Relaxed structures: Se in Ni

A learned potential found and relaxed each structure, and DFT relaxed its atoms further wherever its forces called for that.

Bulk Ni with one Se atom (Ni107Se), relaxed in r2SCAN:
108
Lattice="10.4352 0 0 0 10.4352 0 0 0 10.4352" pbc="T T T"
Se 0.001 0.003 0.006
Ni 3.494 0.003 0.006
Ni 6.943 0.003 0.006
Ni 5.219 1.746 0.006
Ni 1.772 1.773 0.006
Ni 8.666 1.773 0.006
Ni 0.001 3.496 0.006
Ni 3.491 3.492 0.006
Ni 6.946 3.492 0.006
Ni 1.744 5.22 0.006
Ni 5.219 5.22 0.006
Ni 8.693 5.22 0.006
Ni 0.001 6.945 0.006
Ni 3.491 6.948 0.006
Ni 6.946 6.948 0.006
Ni 1.772 8.667 0.006
Ni 5.219 8.695 0.006
Ni 8.666 8.667 0.006
Ni 5.219 0.003 1.749
Ni 3.486 1.747 1.75
Ni 6.951 1.747 1.75
Ni 1.745 3.488 1.75
Ni 5.219 3.483 1.75
Ni 8.692 3.488 1.75
Ni 0.001 5.22 1.749
Ni 3.481 5.22 1.75
Ni 6.956 5.22 1.75
Ni 1.745 6.953 1.75
Ni 5.219 6.958 1.75
Ni 8.692 6.953 1.75
Ni 3.486 8.694 1.75
Ni 6.951 8.694 1.75
Ni 1.772 0.003 1.776
Ni 8.666 0.003 1.776
Ni 0.001 1.773 1.776
Ni 0.001 8.667 1.776
Ni 0.001 0.003 3.499
Ni 3.491 0.003 3.496
Ni 6.946 0.003 3.496
Ni 1.745 1.747 3.491
Ni 5.219 1.747 3.486
Ni 8.692 1.747 3.491
Ni 0.001 3.492 3.496
Ni 3.482 3.483 3.487
Ni 6.955 3.483 3.487
Ni 1.745 5.22 3.486
Ni 5.219 5.22 3.486
Ni 8.692 5.22 3.486
Ni 0.001 6.948 3.496
Ni 3.482 6.957 3.487
Ni 6.955 6.957 3.487
Ni 1.745 8.694 3.491
Ni 5.219 8.694 3.486
Ni 8.692 8.694 3.491
Ni 1.744 0.003 5.223
Ni 5.219 0.003 5.223
Ni 8.693 0.003 5.223
Ni 0.001 1.746 5.223
Ni 3.481 1.747 5.223
Ni 6.956 1.747 5.223
Ni 1.745 3.483 5.223
Ni 5.219 3.483 5.223
Ni 8.692 3.483 5.223
Ni 0.001 5.22 5.223
Ni 3.481 5.22 5.223
Ni 6.956 5.22 5.223
Ni 1.745 6.958 5.223
Ni 5.219 6.958 5.223
Ni 8.692 6.958 5.223
Ni 0.001 8.695 5.223
Ni 3.481 8.694 5.223
Ni 6.956 8.694 5.223
Ni 0.001 0.003 6.948
Ni 3.491 0.003 6.951
Ni 6.946 0.003 6.951
Ni 1.745 1.747 6.956
Ni 5.219 1.747 6.961
Ni 8.692 1.747 6.956
Ni 0.001 3.492 6.951
Ni 3.482 3.483 6.96
Ni 6.955 3.483 6.96
Ni 1.745 5.22 6.961
Ni 5.219 5.22 6.961
Ni 8.692 5.22 6.961
Ni 0.001 6.948 6.951
Ni 3.482 6.957 6.96
Ni 6.955 6.957 6.96
Ni 1.745 8.694 6.956
Ni 5.219 8.694 6.961
Ni 8.692 8.694 6.956
Ni 1.772 0.003 8.67
Ni 5.219 0.003 8.698
Ni 8.666 0.003 8.67
Ni 3.486 1.747 8.697
Ni 6.951 1.747 8.697
Ni 0.001 1.773 8.67
Ni 1.745 3.488 8.697
Ni 5.219 3.483 8.697
Ni 8.692 3.488 8.697
Ni 0.001 5.22 8.698
Ni 3.481 5.22 8.697
Ni 6.956 5.22 8.697
Ni 1.745 6.953 8.697
Ni 5.219 6.958 8.697
Ni 8.692 6.953 8.697
Ni 0.001 8.667 8.67
Ni 3.486 8.694 8.697
Ni 6.951 8.694 8.697

A periodic bicrystal of Ni with high-angle grain boundaries, with one Se atom (Ni87Se), relaxed in r2SCAN:
88
Lattice="6.9568 0 0 0 7.7779 0 -0.029 1.4908 17.7698" pbc="T T T"
Ni 3.49 5.949 0.803
Ni 0.012 5.986 0.843
Ni 1.757 2.04 0.851
Ni 5.224 2.04 0.852
Se 0.014 3.663 1.314
Ni 3.491 3.622 1.378
Ni 1.771 7.495 1.379
Ni 5.209 7.495 1.378
Ni 0.007 1.081 2.522
Ni 3.486 1.227 2.487
Ni 1.848 5.194 2.514
Ni 5.122 5.194 2.517
Ni 0.001 3.535 3.512
Ni 3.481 3.561 3.565
Ni 1.761 7.459 3.574
Ni 5.201 7.46 3.574
Ni 1.751 1.999 4.15
Ni 0.003 5.9 4.143
Ni 5.211 1.999 4.15
Ni 3.481 5.891 4.183
Ni 0.002 0.462 4.97
Ni 3.48 0.464 4.985
Ni 1.736 4.346 4.966
Ni 5.224 4.347 4.967
Ni 0.001 2.771 5.761
Ni 3.479 2.764 5.785
Ni 1.736 6.65 5.788
Ni 5.223 6.65 5.789
Ni 1.736 1.219 6.529
Ni 5.222 1.219 6.529
Ni 0 5.105 6.523
Ni 3.479 5.105 6.534
Ni 1.736 3.554 7.294
Ni 5.22 3.554 7.294
Ni 0 7.444 7.3
Ni 3.478 7.444 7.299
Ni -0.001 1.995 8.09
Ni 3.477 1.993 8.096
Ni 1.738 5.88 8.097
Ni 5.217 5.88 8.097
Ni -0.002 4.329 8.866
Ni 3.477 4.327 8.868
Ni 1.737 8.219 8.869
Ni 5.216 8.219 8.869
Ni 1.736 2.786 9.607
Ni 5.216 2.786 9.607
Ni -0.002 6.674 9.609
Ni 3.476 6.675 9.608
Ni -0.003 1.198 10.422
Ni 3.475 1.198 10.423
Ni 1.736 5.087 10.422
Ni 5.215 5.087 10.422
Ni -0.004 3.551 11.257
Ni 3.474 3.55 11.256
Ni 1.736 7.44 11.259
Ni 5.213 7.44 11.259
Ni 1.735 1.988 11.82
Ni 5.214 1.988 11.82
Ni -0.004 5.876 11.82
Ni 3.474 5.875 11.817
Ni 1.73 4.354 12.899
Ni 5.21 4.355 12.899
Ni -0.008 8.243 12.903
Ni 3.47 8.247 12.903
Ni 1.725 1.992 13.998
Ni 5.206 1.992 13.998
Ni -0.013 5.88 13.997
Ni 3.465 5.879 13.992
Ni 3.466 3.548 14.529
Ni -0.013 3.551 14.528
Ni 1.729 7.44 14.535
Ni 5.203 7.44 14.535
Ni 1.731 5.085 15.378
Ni 5.198 5.086 15.378
Ni -0.014 8.986 15.389
Ni 3.465 8.984 15.393
Ni 1.731 2.787 16.219
Ni 5.197 2.787 16.219
Ni -0.015 6.691 16.201
Ni 3.464 6.683 16.202
Ni -0.015 4.297 16.878
Ni 3.464 4.32 16.911
Ni 1.728 8.22 16.91
Ni 5.199 8.22 16.91
Ni -0.016 1.989 17.74
Ni 3.462 2.022 17.747
Ni 1.748 5.916 17.719
Ni 5.178 5.916 17.72

A periodic bicrystal of Ni with high-angle grain boundaries, with one Se atom (Ni87Se), relaxed in r2SCAN:
88
Lattice="6.9568 0 0 0 7.7779 0 -0.029 1.4908 17.7698" pbc="T T T"
Ni 0.011 0.513 0.003
Ni 3.489 0.519 0.019
Ni 1.748 2.052 0.861
Ni 5.229 2.052 0.86
Ni 0.01 5.938 0.859
Ni 3.488 5.94 0.856
Ni 0.01 3.612 1.381
Ni 3.489 3.61 1.379
Ni 1.746 7.499 1.391
Ni 5.231 7.498 1.391
Ni 0.007 1.23 2.481
Ni 3.485 1.227 2.479
Ni 1.749 5.117 2.478
Ni 5.222 5.117 2.478
Ni 0.003 3.586 3.555
Ni 3.482 3.587 3.554
Ni 1.743 7.472 3.562
Ni 5.22 7.472 3.563
Ni 1.743 2.023 4.116
Ni 5.221 2.023 4.116
Ni 0.004 5.911 4.119
Ni 3.482 5.91 4.122
Ni 1.741 4.373 4.95
Ni 5.221 4.373 4.95
Ni 0.003 0.482 4.952
Ni 3.481 0.484 4.952
Ni 0.002 2.784 5.763
Ni 3.481 2.784 5.762
Ni 1.742 6.669 5.77
Ni 5.219 6.669 5.77
Ni 1.74 1.239 6.499
Ni 5.221 1.239 6.499
Ni 0.002 5.127 6.506
Ni 3.48 5.127 6.508
Ni 1.74 3.575 7.273
Ni 5.219 3.575 7.273
Ni 0.001 7.462 7.274
Ni 3.48 7.462 7.276
Ni 0.001 2.011 8.069
Ni 3.479 2.014 8.056
Ni 1.74 5.897 8.081
Ni 5.218 5.896 8.081
Ni 0 4.342 8.84
Ni 3.478 4.343 8.848
Ni 1.737 8.235 8.829
Ni 5.22 8.235 8.829
Ni 1.738 2.797 9.582
Ni 5.218 2.797 9.581
Ni -0.001 6.681 9.587
Ni 3.478 6.685 9.589
Ni -0.001 1.212 10.389
Ni 3.478 1.238 10.352
Ni 1.729 5.087 10.405
Ni 5.225 5.087 10.405
Ni 3.476 3.543 11.226
Ni -0.001 3.563 11.228
Ni 1.713 7.443 11.19
Ni 5.239 7.444 11.19
Ni 1.707 2.018 11.815
Ni 5.249 2.021 11.813
Ni 3.476 5.832 11.804
Ni -0.002 5.881 11.824
Ni 1.728 4.334 12.91
Ni 5.211 4.334 12.91
Se 3.47 8.043 12.921
Ni -0.009 8.246 12.908
Ni 1.698 1.999 14.019
Ni 5.224 1.996 14.017
Ni 3.463 5.814 14.031
Ni -0.015 5.857 14.007
Ni -0.016 3.535 14.569
Ni 3.464 3.521 14.576
Ni 1.698 7.418 14.609
Ni 5.229 7.417 14.61
Ni 1.714 5.063 15.419
Ni 5.21 5.063 15.419
Ni -0.017 8.967 15.434
Ni 3.461 8.995 15.479
Ni -0.017 6.654 16.248
Ni 1.721 2.77 16.259
Ni 5.201 2.769 16.257
Ni 3.461 6.658 16.25
Ni -0.018 4.301 16.942
Ni 3.461 4.303 16.935
Ni 1.717 8.194 16.954
Ni 5.205 8.194 16.954
Ni 1.721 5.889 17.76
Ni 5.2 5.889 17.76

A periodic bicrystal of Ni with high-angle grain boundaries, with one Se atom (Ni87Se), relaxed in r2SCAN:
88
Lattice="6.9568 0 0 0 7.7779 0 -0.029 1.4908 17.7698" pbc="T T T"
Ni 0.012 0.485 0.011
Ni 1.746 4.382 0.007
Ni 5.235 4.382 0.007
Ni 1.751 2.032 0.86
Ni 5.228 2.032 0.859
Ni 0.011 5.916 0.864
Ni 3.49 5.918 0.86
Ni 0.012 3.589 1.396
Ni 3.49 3.581 1.379
Ni 1.753 7.476 1.385
Ni 5.227 7.476 1.385
Ni 0.007 1.215 2.489
Ni 3.486 1.213 2.484
Ni 1.748 5.103 2.484
Ni 5.223 5.103 2.484
Ni 0.003 3.577 3.569
Ni 3.481 3.577 3.558
Ni 1.741 7.467 3.561
Ni 5.221 7.467 3.561
Ni 1.743 2.014 4.127
Ni 5.22 2.014 4.127
Ni 0.003 5.904 4.124
Ni 3.481 5.904 4.123
Ni 0.002 0.477 4.959
Ni 3.48 0.476 4.959
Ni 1.743 4.366 4.958
Ni 5.218 4.366 4.958
Ni 0.001 2.776 5.776
Ni 3.479 2.778 5.773
Ni 1.74 6.667 5.771
Ni 5.219 6.667 5.771
Ni 1.74 1.234 6.514
Ni 5.218 1.234 6.514
Ni 0.001 5.124 6.51
Ni 3.479 5.125 6.51
Ni 1.74 3.57 7.282
Ni 5.217 3.57 7.282
Ni 0 7.461 7.284
Ni 3.478 7.461 7.285
Ni -0.001 2.006 8.087
Ni 3.477 2.006 8.084
Ni 1.738 5.899 8.079
Ni 5.218 5.899 8.079
Ni -0.001 4.345 8.845
Ni 3.477 4.348 8.843
Ni 1.738 8.233 8.857
Ni 5.216 8.233 8.857
Ni 1.736 2.8 9.594
Ni 5.216 2.8 9.594
Ni -0.002 6.691 9.594
Ni 3.476 6.691 9.594
Ni -0.003 1.208 10.412
Ni 3.475 1.211 10.417
Ni 1.735 5.109 10.399
Ni 5.216 5.109 10.399
Ni -0.004 3.562 11.22
Ni 3.475 3.565 11.194
Ni 1.734 7.454 11.253
Ni 5.214 7.454 11.254
Ni 1.732 1.996 11.814
Ni 5.217 1.996 11.814
Ni -0.004 5.899 11.81
Ni 3.475 5.891 11.808
Ni 1.671 4.372 12.843
Ni 5.271 4.371 12.842
Ni 3.47 8.234 12.897
Ni -0.008 8.274 12.907
Ni 1.738 1.981 14.021
Ni 5.192 1.981 14.02
Ni -0.013 5.873 13.998
Ni 3.465 5.95 14.001
Se 3.468 3.617 14.374
Ni -0.013 3.54 14.573
Ni 1.708 7.435 14.552
Ni 5.223 7.435 14.552
Ni 1.695 5.101 15.435
Ni 5.232 5.101 15.434
Ni 3.464 8.895 15.442
Ni -0.014 8.96 15.411
Ni -0.015 6.655 16.242
Ni 1.689 2.741 16.282
Ni 5.237 2.741 16.281
Ni 3.463 6.635 16.264
Ni 3.462 4.28 16.927
Ni 1.714 8.168 16.939
Ni 5.211 8.167 16.938
Ni -0.016 4.296 16.953
Ni 3.462 1.981 17.765

A periodic bicrystal of Ni with high-angle grain boundaries, with one Se atom (Ni95Se), relaxed in r2SCAN:
96
Lattice="7.3788 0 0 0 7.3788 0 0 0 19.0574" pbc="T T T"
Ni 0.616 0.829 0.322
Ni 3.076 0.829 0.322
Ni 5.535 0.824 0.312
Ni 1.846 2.918 0.873
Ni 4.305 2.912 0.872
Ni 6.765 2.912 0.872
Ni 0.613 4.948 1.469
Ni 3.079 4.948 1.469
Ni 5.535 4.942 1.465
Ni 1.846 6.977 2.075
Ni 4.302 6.971 2.058
Ni 6.769 6.971 2.058
Ni 0.63 1.676 2.58
Ni 3.062 1.676 2.58
Ni 5.535 1.656 2.551
Ni 1.846 3.745 3.194
Ni 4.292 3.746 3.196
Ni 6.779 3.746 3.196
Ni 5.535 5.767 3.83
Ni 0.619 5.735 3.855
Ni 3.073 5.735 3.855
Ni 4.275 0.446 4.341
Ni 6.796 0.446 4.341
Ni 1.846 0.454 4.348
Ni 0.661 2.468 4.847
Ni 3.031 2.468 4.847
Se 5.535 2.428 4.864
Ni 1.846 6.143 5.907
Ni 4.309 6.13 5.906
Ni 6.761 6.13 5.906
Ni 5.535 4.137 6.425
Ni 0.631 4.153 6.428
Ni 3.06 4.153 6.428
Ni 1.846 2.026 6.92
Ni 4.276 2.029 6.944
Ni 6.794 2.029 6.944
Ni 0.615 0.021 7.547
Ni 3.077 0.021 7.547
Ni 5.535 0.013 7.559
Ni 4.308 5.348 8.171
Ni 6.763 5.348 8.171
Ni 1.846 5.358 8.173
Ni 0.618 3.281 8.697
Ni 3.074 3.281 8.697
Ni 5.535 3.274 8.7
Ni 1.846 1.243 9.281
Ni 4.307 1.242 9.285
Ni 6.764 1.242 9.285
Ni 0.616 6.588 9.875
Ni 3.076 6.588 9.875
Ni 5.535 6.585 9.881
Ni 1.846 4.508 10.436
Ni 4.306 4.505 10.438
Ni 6.765 4.505 10.438
Ni 0.617 2.468 11.024
Ni 3.075 2.468 11.024
Ni 5.535 2.467 11.027
Ni 1.846 0.439 11.622
Ni 4.305 0.439 11.621
Ni 6.766 0.439 11.621
Ni 0.616 5.749 12.139
Ni 3.076 5.749 12.139
Ni 5.535 5.747 12.14
Ni 1.846 3.687 12.755
Ni 4.305 3.686 12.756
Ni 6.766 3.686 12.756
Ni 0.616 1.685 13.39
Ni 3.075 1.685 13.39
Ni 5.535 1.685 13.39
Ni 4.306 6.95 13.9
Ni 6.765 6.95 13.9
Ni 1.846 6.951 13.9
Ni 0.616 4.962 14.379
Ni 3.075 4.962 14.379
Ni 5.535 4.961 14.38
Ni 1.846 1.279 15.431
Ni 4.305 1.279 15.429
Ni 6.765 1.279 15.429
Ni 0.616 3.267 15.916
Ni 3.075 3.267 15.916
Ni 5.535 3.267 15.917
Ni 1.846 5.389 16.414
Ni 4.305 5.386 16.416
Ni 6.766 5.386 16.416
Ni 0.618 0.007 17.057
Ni 3.074 0.007 17.057
Ni 5.535 0.007 17.055
Ni 1.846 2.068 17.673
Ni 4.305 2.067 17.671
Ni 6.766 2.067 17.671
Ni 0.616 4.142 18.186
Ni 3.076 4.142 18.186
Ni 5.535 4.142 18.187
Ni 1.846 6.169 18.795
Ni 4.305 6.17 18.783
Ni 6.765 6.17 18.783

A periodic bicrystal of Ni with high-angle grain boundaries, with one Se atom (Ni95Se), relaxed in r2SCAN:
96
Lattice="7.3788 0 0 0 7.3788 0 0 0 19.0574" pbc="T T T"
Ni 0.616 0.853 0.366
Ni 3.079 0.851 0.365
Ni 5.532 0.851 0.365
Ni 1.843 2.945 0.905
Ni 4.305 2.939 0.902
Ni 6.768 2.945 0.905
Ni 0.616 4.976 1.493
Ni 3.075 4.973 1.495
Ni 5.536 4.973 1.495
Ni 1.846 7.002 2.101
Ni 4.305 7 2.1
Ni 6.765 7.002 2.101
Ni 0.616 1.693 2.615
Ni 3.075 1.694 2.614
Ni 5.536 1.694 2.614
Ni 1.845 3.752 3.229
Ni 4.305 3.751 3.227
Ni 6.766 3.752 3.229
Ni 0.616 5.751 3.853
Ni 3.076 5.751 3.858
Ni 5.535 5.751 3.858
Ni 1.846 0.48 4.384
Ni 4.305 0.48 4.382
Ni 6.765 0.48 4.384
Ni 0.616 2.47 4.851
Ni 3.076 2.47 4.85
Ni 5.535 2.47 4.85
Ni 1.845 6.125 5.899
Ni 4.305 6.126 5.899
Ni 6.766 6.125 5.899
Ni 0.616 4.14 6.401
Ni 3.075 4.14 6.4
Ni 5.536 4.14 6.4
Ni 1.846 2.011 6.884
Ni 4.305 2.012 6.884
Ni 6.765 2.011 6.884
Ni 0.616 0.01 7.53
Ni 3.076 0.011 7.527
Ni 5.535 0.011 7.527
Ni 4.305 5.33 8.149
Ni 1.846 5.332 8.15
Ni 6.765 5.332 8.15
Ni 0.616 3.253 8.663
Ni 3.075 3.253 8.663
Ni 5.536 3.253 8.663
Ni 1.846 1.22 9.257
Ni 4.305 1.222 9.256
Ni 6.765 1.22 9.257
Ni 0.616 6.561 9.861
Ni 3.077 6.564 9.852
Ni 5.534 6.564 9.852
Ni 1.846 4.482 10.408
Ni 4.305 4.479 10.409
Ni 6.765 4.482 10.408
Ni 0.616 2.439 10.993
Ni 3.076 2.439 10.996
Ni 5.535 2.439 10.996
Ni 1.851 0.403 11.595
Ni 4.305 0.41 11.598
Ni 6.76 0.403 11.595
Ni 0.616 5.709 12.134
Ni 3.076 5.719 12.117
Ni 5.535 5.719 12.117
Ni 1.85 3.65 12.717
Ni 4.305 3.648 12.73
Ni 6.761 3.65 12.717
Ni 0.616 1.606 13.32
Ni 3.076 1.647 13.364
Ni 5.535 1.647 13.364
Ni 1.846 6.913 13.893
Ni 4.305 6.94 13.894
Ni 6.765 6.913 13.893
Ni 3.092 4.935 14.348
Ni 5.518 4.935 14.348
Ni 0.616 4.889 14.387
Ni 1.858 1.246 15.424
Ni 6.753 1.246 15.424
Ni 4.305 1.292 15.434
Ni 3.113 3.302 15.949
Ni 5.498 3.302 15.949
Se 0.616 3.221 15.96
Ni 4.305 5.441 16.404
Ni 1.881 5.506 16.39
Ni 6.73 5.506 16.39
Ni 0.616 0.035 17.1
Ni 3.088 0.05 17.097
Ni 5.523 0.05 17.097
Ni 1.87 2.078 17.733
Ni 4.305 2.085 17.707
Ni 6.741 2.078 17.733
Ni 0.616 4.2 18.187
Ni 3.086 4.188 18.213
Ni 5.525 4.188 18.213
Ni 1.848 6.205 18.815
Ni 4.305 6.201 18.815
Ni 6.763 6.205 18.815

A periodic bicrystal of Ni with high-angle grain boundaries, with one Se atom (Ni95Se), relaxed in r2SCAN:
96
Lattice="7.3788 0 0 0 7.3788 0 0 0 19.0574" pbc="T T T"
Ni 0.617 0.82 0.325
Ni 3.074 0.82 0.325
Ni 5.535 0.821 0.321
Ni 1.846 2.904 0.884
Ni 4.305 2.903 0.882
Ni 6.766 2.903 0.882
Ni 0.617 4.937 1.477
Ni 3.075 4.937 1.477
Ni 5.535 4.934 1.473
Ni 1.846 6.968 2.076
Ni 4.307 6.965 2.06
Ni 6.764 6.965 2.06
Ni 0.62 1.664 2.589
Ni 3.072 1.664 2.589
Ni 5.535 1.667 2.581
Ni 1.846 3.721 3.212
Ni 4.303 3.72 3.21
Ni 6.767 3.72 3.21
Ni 0.614 5.725 3.842
Ni 3.078 5.725 3.842
Ni 5.535 5.724 3.843
Ni 4.303 0.458 4.308
Ni 6.768 0.458 4.308
Ni 1.846 0.457 4.361
Ni 0.617 2.447 4.844
Ni 3.075 2.447 4.844
Ni 5.535 2.452 4.833
Ni 1.846 6.124 5.898
Ni 4.291 6.132 5.88
Ni 6.779 6.132 5.88
Ni 0.624 4.145 6.395
Ni 3.067 4.145 6.395
Ni 5.535 4.151 6.384
Ni 1.846 2.046 6.903
Ni 4.289 2.085 6.905
Ni 6.781 2.085 6.905
Ni 0.651 0.033 7.547
Ni 3.04 0.033 7.547
Se 5.535 0.088 7.484
Ni 4.283 5.315 8.165
Ni 6.788 5.315 8.165
Ni 1.846 5.35 8.159
Ni 0.624 3.28 8.691
Ni 3.067 3.28 8.691
Ni 5.535 3.294 8.698
Ni 1.846 1.26 9.285
Ni 4.285 1.266 9.317
Ni 6.786 1.266 9.317
Ni 0.623 6.588 9.88
Ni 3.069 6.588 9.88
Ni 5.535 6.584 9.877
Ni 1.846 4.516 10.433
Ni 4.305 4.509 10.438
Ni 6.766 4.509 10.438
Ni 0.618 2.481 11.036
Ni 3.073 2.481 11.036
Ni 5.535 2.477 11.038
Ni 1.846 0.447 11.622
Ni 4.305 0.446 11.626
Ni 6.765 0.446 11.626
Ni 0.614 5.752 12.142
Ni 3.078 5.752 12.142
Ni 5.535 5.751 12.142
Ni 1.846 3.693 12.757
Ni 4.306 3.693 12.768
Ni 6.764 3.693 12.768
Ni 0.616 1.693 13.399
Ni 3.075 1.693 13.399
Ni 5.535 1.691 13.398
Ni 1.846 6.957 13.897
Ni 4.306 6.956 13.898
Ni 6.765 6.956 13.898
Ni 0.619 4.97 14.387
Ni 3.073 4.97 14.387
Ni 5.535 4.97 14.385
Ni 1.846 1.273 15.436
Ni 4.305 1.274 15.436
Ni 6.766 1.274 15.436
Ni 0.617 3.263 15.917
Ni 3.075 3.263 15.917
Ni 5.535 3.263 15.916
Ni 1.846 5.378 16.427
Ni 4.306 5.377 16.426
Ni 6.765 5.377 16.426
Ni 0.616 0 17.061
Ni 3.076 0 17.061
Ni 5.535 0 17.06
Ni 1.846 2.062 17.678
Ni 4.305 2.062 17.677
Ni 6.766 2.062 17.677
Ni 0.617 4.133 18.195
Ni 3.075 4.133 18.195
Ni 5.535 4.132 18.194
Ni 1.846 6.163 18.795
Ni 4.305 6.162 18.791
Ni 6.765 6.162 18.791

A periodic bicrystal of Ni with high-angle grain boundaries, with one Se atom (Ni99Se), relaxed in r2SCAN:
100
Lattice="7.3788 -2.4596 0 2.4596 7.3788 0 0 0 17.9104" pbc="T T T"
Ni 7.337 -2.433 0.022
Ni 2.409 0.038 0.029
Ni 4.896 0.03 0.023
Ni 7.328 0.012 0.021
Ni 2.425 2.473 0.024
Ni 4.88 2.486 0.026
Ni 7.332 2.494 0.021
Ni 2.43 4.946 0.022
Ni 4.866 4.929 0.029
Ni 7.35 4.929 0.023
Ni 3.651 -1.214 1.712
Ni 8.569 1.246 1.714
Ni 6.123 -1.225 1.78
Ni 1.174 1.243 1.779
Ni 3.669 1.265 1.771
Ni 6.101 1.268 1.771
Ni 3.662 3.693 1.781
Ni 6.097 3.701 1.779
Ni 8.588 3.724 1.773
Ni 3.638 6.187 1.771
Ni 2.484 0.02 3.436
Ni 4.876 -0.033 3.44
Ni 7.404 2.48 3.437
Ni 2.418 4.885 3.442
Ni 7.328 0.085 3.46
Ni 2.368 2.47 3.462
Ni 7.287 4.932 3.461
Ni 4.87 5.005 3.457
Ni 7.361 -2.439 3.664
Ni 4.902 2.481 3.663
Ni 3.712 -1.212 5.318
Ni 1.252 3.706 5.318
Ni 7.147 -0.774 5.545
Ni 1.714 0.301 5.538
Ni 5.258 0.792 5.516
Ni 3.278 2.19 5.526
Ni 6.635 2.76 5.54
Ni 4.686 4.145 5.54
Ni 8.198 4.653 5.526
Ni 2.795 5.713 5.519
Ni 5.433 -0.976 7.204
Ni 3.494 0.487 7.2
Ni 6.947 1.004 7.208
Ni 1.513 2 7.213
Ni 8.412 2.947 7.2
Ni 2.973 3.944 7.2
Ni 6.433 4.458 7.209
Ni 4.492 5.923 7.206
Ni 0.043 0.006 7.27
Ni 4.96 2.465 7.265
Ni 7.17 -0.712 8.95
Ni 3.734 -1.22 8.957
Ni 1.788 0.261 8.957
Ni 5.205 0.733 8.957
Ni 3.232 2.224 8.954
Ni 6.696 2.726 8.952
Ni 1.277 3.703 8.955
Ni 4.713 4.205 8.955
Ni 8.146 4.679 8.957
Ni 2.757 5.645 8.95
Ni 2.514 7.342 10.626
Ni 5.414 -0.985 10.713
Ni 3.495 0.49 10.722
Ni 6.939 1.032 10.683
Ni 1.535 2.015 10.698
Ni 4.955 2.465 10.653
Ni 8.415 2.941 10.709
Ni 2.986 3.949 10.716
Ni 6.437 4.448 10.712
Ni 4.504 5.91 10.705
Se 7.161 -0.809 12.386
Ni 1.75 0.268 12.392
Ni 5.232 0.803 12.439
Ni 3.288 2.195 12.419
Ni 6.636 2.756 12.394
Ni 4.7 4.139 12.39
Ni 8.186 4.6 12.435
Ni 2.822 5.691 12.423
Ni 3.694 -1.218 12.629
Ni 1.309 3.768 12.627
Ni 4.905 2.488 14.288
Ni 9.817 4.889 14.323
Ni 2.478 0.027 14.529
Ni 4.836 -0.012 14.545
Ni 7.316 0.1 14.456
Ni 2.393 2.48 14.505
Ni 7.403 2.511 14.505
Ni 2.416 4.889 14.518
Ni 4.858 5.012 14.486
Ni 7.266 4.951 14.506
Ni 6.116 -1.218 16.177
Ni 1.172 1.246 16.175
Ni 8.561 1.243 16.229
Ni 3.66 1.274 16.201
Ni 6.1 1.276 16.182
Ni 3.666 3.701 16.183
Ni 6.093 3.705 16.181
Ni 8.584 3.726 16.188
Ni 3.639 6.186 16.194
Ni 3.639 -1.213 16.256

A periodic bicrystal of Ni with high-angle grain boundaries, with one Se atom (Ni99Se), relaxed in r2SCAN:
100
Lattice="7.3788 -2.4596 0 2.4596 7.3788 0 0 0 17.9104" pbc="T T T"
Ni 7.381 -2.443 0.037
Ni 2.447 0.025 0.04
Ni 4.934 0.024 0.035
Ni 7.374 0.002 0.04
Ni 2.469 2.465 0.035
Ni 4.922 2.477 0.024
Ni 7.375 2.488 0.035
Ni 4.91 4.929 0.035
Ni 7.397 4.928 0.04
Ni 2.47 4.951 0.04
Ni 3.692 -1.213 1.724
Ni 8.611 1.247 1.724
Ni 6.162 -1.231 1.787
Ni 1.214 1.237 1.787
Ni 3.71 1.258 1.783
Ni 6.14 1.265 1.783
Ni 3.703 3.688 1.783
Ni 6.134 3.695 1.783
Ni 8.629 3.716 1.787
Ni 3.682 6.184 1.787
Ni 2.522 0.021 3.455
Ni 4.926 -0.041 3.456
Ni 7.377 0.077 3.455
Ni 2.404 2.472 3.456
Ni 7.44 2.481 3.456
Ni 2.467 4.876 3.455
Ni 7.322 4.932 3.455
Ni 4.918 4.994 3.456
Ni 7.381 -2.443 3.677
Ni 4.922 2.477 3.672
Ni 3.692 -1.213 5.321
Ni 8.611 1.247 5.321
Ni 7.096 -0.765 5.535
Ni 1.68 0.302 5.535
Ni 5.206 0.801 5.538
Ni 3.246 2.193 5.538
Ni 6.598 2.76 5.538
Ni 4.638 4.152 5.538
Ni 8.163 4.651 5.535
Ni 2.747 5.718 5.535
Ni 5.395 -0.974 7.207
Ni 3.452 0.489 7.208
Ni 6.909 1.006 7.208
Ni 1.471 2.003 7.207
Ni 8.372 2.95 7.207
Ni 2.935 3.947 7.208
Ni 6.392 4.464 7.208
Ni 4.449 5.927 7.207
Ni 7.381 -2.443 7.265
Ni 4.922 2.477 7.275
Ni 3.692 -1.213 8.956
Ni 7.134 -0.711 8.957
Ni 1.734 0.265 8.957
Ni 5.173 0.735 8.958
Ni 8.611 1.247 8.956
Ni 3.18 2.225 8.958
Ni 6.664 2.728 8.958
Ni 4.67 4.218 8.958
Ni 8.109 4.689 8.957
Ni 2.71 5.664 8.957
Ni 4.922 2.477 10.621
Ni 7.381 -2.443 10.664
Ni 5.4 -0.985 10.71
Ni 3.439 0.482 10.697
Ni 6.916 0.994 10.697
Ni 1.46 1.998 10.71
Ni 8.383 2.955 10.71
Ni 2.928 3.959 10.697
Ni 6.405 4.471 10.697
Ni 4.443 5.938 10.71
Ni 5.188 0.771 12.34
Ni 3.217 2.21 12.34
Ni 6.627 2.743 12.34
Ni 4.655 4.182 12.34
Ni 7.09 -0.76 12.41
Ni 1.685 0.308 12.41
Ni 8.159 4.645 12.41
Ni 2.753 5.713 12.41
Ni 3.692 -1.213 12.618
Ni 8.611 1.247 12.618
Se 4.922 2.477 14.135
Ni 7.381 -2.443 14.284
Ni 4.939 -0.062 14.489
Ni 2.505 0.005 14.509
Ni 7.393 0.06 14.509
Ni 2.384 2.46 14.489
Ni 7.46 2.493 14.489
Ni 2.45 4.893 14.509
Ni 7.338 4.948 14.509
Ni 4.905 5.015 14.489
Ni 3.692 -1.213 16.248
Ni 6.163 -1.231 16.195
Ni 1.214 1.235 16.195
Ni 3.686 1.233 16.218
Ni 6.166 1.24 16.218
Ni 8.611 1.247 16.248
Ni 3.678 3.713 16.218
Ni 6.158 3.72 16.218
Ni 8.629 3.718 16.195
Ni 3.68 6.184 16.195
